Relaxed structures: P63/mmc La(0001) on P63mc ZnO(0001)B

3 cells of La(0001) on 4 of ZnO(0001)B, with [01-10] along [11-20]; the film is strained by −0.5% and −0.5% in the plane and +0.7% along its normal. The learned potential PET-MAD placed the film on the substrate, for up to three pairs of terminations. DFT then relaxed up to 6 Å on each side of the interface, with the rest of the substrate held and the rest of the film rigid, and the same atoms of each slab alone.

The interface (La12O36Zn36), relaxed in r2SCAN+rVV10:
84
Lattice="6.4641 0 0 3.232 5.5981 0 0 0 48" pbc="T T F"
O 6.467 0.006 7.36
Zn 1.461 0.849 8.387
Zn 5.008 0.848 8.386
Zn 3.236 3.92 8.384
O 3.234 1.876 8.819
Zn 6.466 3.741 9.023
O 6.464 1.903 9.279
O 4.874 4.66 9.284
O 8.056 4.659 9.282
Zn 3.234 1.869 10.898
Zn 6.466 1.839 11.229
Zn 4.822 4.685 11.233
Zn 8.108 4.684 11.231
O 1.668 0.968 11.764
O 4.8 0.967 11.763
O 3.234 3.676 11.764
O 6.465 3.735 11.8
Zn 1.616 0.933 13.744
Zn 4.848 0.933 13.744
Zn 3.232 3.732 13.744
Zn 6.464 3.732 13.744
O 3.232 1.866 14.369
O 6.464 1.866 14.369
O 4.848 4.665 14.369
O 8.08 4.665 14.369
Zn 3.232 1.866 16.345
Zn 6.464 1.866 16.345
Zn 4.848 4.665 16.345
Zn 8.08 4.665 16.345
O 1.616 0.933 16.97
O 4.848 0.933 16.97
O 3.232 3.732 16.97
O 6.464 3.732 16.97
Zn 1.616 0.933 18.946
Zn 4.848 0.933 18.946
Zn 3.232 3.732 18.946
Zn 6.464 3.732 18.946
O 3.232 1.866 19.571
O 6.464 1.866 19.571
O 4.848 4.665 19.571
O 8.08 4.665 19.571
Zn 3.232 1.866 21.547
Zn 6.464 1.866 21.547
Zn 4.848 4.665 21.547
Zn 8.08 4.665 21.547
O 1.616 0.933 22.172
O 4.848 0.933 22.172
O 3.232 3.732 22.172
O 6.464 3.732 22.172
Zn 1.616 0.933 24.148
Zn 4.848 0.933 24.148
Zn 3.232 3.732 24.148
Zn 6.464 3.732 24.148
O 3.232 1.866 24.773
O 6.464 1.866 24.773
O 4.848 4.665 24.773
O 8.08 4.665 24.773
Zn 3.263 1.883 26.735
Zn 6.431 1.88 26.734
Zn 4.846 4.631 26.733
Zn 8.078 4.662 26.715
O 1.617 0.934 27.288
O 4.846 0.923 27.408
O 3.227 3.734 27.413
O 6.466 3.732 27.404
Zn 1.623 0.935 29.177
Zn 4.856 0.621 29.36
Zn 2.97 3.891 29.36
Zn 6.709 3.871 29.354
O 3.214 1.857 30.075
O 6.479 1.851 30.085
O 4.877 4.689 30.087
La 4.779 2.765 31.656
La 1.53 0.881 32.08
La 8.032 4.609 32.306
La 5.749 0.905 34.996
La 5.719 4.543 35.026
La 2.56 2.667 35.051
La 3.806 0.774 38.069
La 7.038 2.64 38.069
La 3.806 4.506 38.069
La 5.954 0.772 40.842
La 2.722 2.638 40.842
La 5.954 4.504 40.842

The strained slab of P63/mmc La(0001) alone (La12), relaxed in r2SCAN+rVV10:
12
Lattice="6.4641 0 0 3.232 5.5981 0 0 0 21.6" pbc="T T F"
La 2.853 0.893 6.158
La 6.178 2.696 6.17
La 2.842 4.513 6.17
La 5.03 0.851 8.985
La 5.024 4.58 8.978
La 1.791 2.72 9.1
La 2.824 0.904 12.296
La 6.056 2.77 12.296
La 2.824 4.636 12.296
La 4.972 0.902 15.069
La 1.74 2.768 15.069
La 4.972 4.634 15.069

The interface (La12O36Zn36), relaxed in r2SCAN+rVV10:
84
Lattice="6.4641 0 0 3.232 5.5981 0 0 0 46.08" pbc="T T F"
Zn 3.262 1.895 6.923
Zn 6.437 1.898 6.928
Zn 4.85 4.635 6.928
O 1.617 0.942 7.183
O 4.85 0.963 7.196
O 3.241 3.739 7.195
O 6.46 3.741 7.199
Zn 4.848 0.887 9.13
Zn 3.189 3.76 9.133
Zn 6.507 3.761 9.136
Zn 1.617 0.937 9.267
O 3.239 1.874 9.809
O 6.459 1.873 9.809
O 4.848 4.663 9.81
O 8.081 4.67 9.848
Zn 3.232 1.866 11.784
Zn 6.464 1.866 11.784
Zn 4.848 4.665 11.784
Zn 8.08 4.665 11.784
O 1.616 0.933 12.41
O 4.848 0.933 12.41
O 3.232 3.732 12.41
O 6.464 3.732 12.41
Zn 1.616 0.933 14.385
Zn 4.848 0.933 14.385
Zn 3.232 3.732 14.385
Zn 6.464 3.732 14.385
O 3.232 1.866 15.011
O 6.464 1.866 15.011
O 4.848 4.665 15.011
O 8.08 4.665 15.011
Zn 3.232 1.866 16.986
Zn 6.464 1.866 16.986
Zn 4.848 4.665 16.986
Zn 8.08 4.665 16.986
O 1.616 0.933 17.612
O 4.848 0.933 17.612
O 3.232 3.732 17.612
O 6.464 3.732 17.612
Zn 1.616 0.933 19.587
Zn 4.848 0.933 19.587
Zn 3.232 3.732 19.587
Zn 6.464 3.732 19.587
O 3.232 1.866 20.213
O 6.464 1.866 20.213
O 4.848 4.665 20.213
O 8.08 4.665 20.213
Zn 3.232 1.866 22.188
Zn 6.464 1.866 22.188
Zn 4.848 4.665 22.188
Zn 8.08 4.665 22.188
O 1.616 0.933 22.814
O 4.848 0.933 22.814
O 3.232 3.732 22.814
O 6.464 3.732 22.814
Zn 1.605 0.904 24.764
Zn 4.847 0.922 24.762
Zn 3.249 3.693 24.76
Zn 6.438 3.695 24.764
O 8.076 4.634 25.386
O 3.224 1.833 25.454
O 6.46 1.838 25.473
O 4.841 4.643 25.472
Zn 8.098 4.589 27.277
Zn 3.192 1.773 27.38
Zn 6.476 1.79 27.41
Zn 4.831 4.656 27.412
O 4.836 0.848 28.172
O 1.603 0.886 28.178
O 3.213 3.66 28.173
O 6.454 3.683 28.179
La 4.745 2.743 29.953
La 7.825 4.673 30.202
La 1.664 1.116 30.572
Zn 3.508 4.196 32.206
La 5.601 1.185 33.242
La 6.21 4.503 33.45
La 2.349 2.271 33.981
La 3.628 0.64 36.619
La 6.86 2.506 36.619
La 3.628 4.372 36.619
La 5.776 0.638 39.392
La 2.544 2.504 39.392
La 5.776 4.37 39.392
